Relaxed crystal structures

RuTe2 (Pnnm), no spin, relaxed in r2SCAN+rVV10:
{"group": "Pnnm", "cell": {"a": 5.31, "b": 6.42, "c": 4.024}, "sites": [["Ru", "2a", 0, 0, 0], ["Te", "4g", 0.2195, 0.3669, 0]]}

PtTe2 (P-3m1), no spin, relaxed in r2SCAN+rVV10:
{"group": "P-3m1", "cell": {"a": 4.041, "c": 5.301}, "sites": [["Pt", "1a", 0, 0, 0], ["Te", "2d", "1/3", "2/3", 0.2569]]}
